Relaxed structures: WTeS on PtSeTe

In the stack, the two sheets are strained by up to about 3% to share a cell.

The stack (Pt3S4Se3Te7W4), relaxed in r2SCAN+rVV10:
21
Lattice="6.6691 0 0 3.3345 5.7756 0 0 0 23.6142" pbc="T T F"
Se 5.56 1.925 7.008
Se 8.891 3.852 7.009
Se 5.557 5.774 7.009
Pt 3.335 1.925 8.304
Pt 6.669 3.851 8.312
Pt 3.334 5.775 8.313
Te 4.44 0.006 9.718
Te 1.121 1.924 9.712
Te 4.443 3.845 9.72
S 3.643 2.093 13.23
S 6.972 2.097 13.245
S 5.315 4.987 13.235
S 8.65 4.979 13.239
W 0.311 0.17 14.719
W 3.646 0.171 14.719
W 1.977 3.057 14.719
W 5.309 3.059 14.719
Te 3.644 2.095 16.621
Te 6.979 2.095 16.623
Te 5.312 4.983 16.622
Te 8.646 4.983 16.622
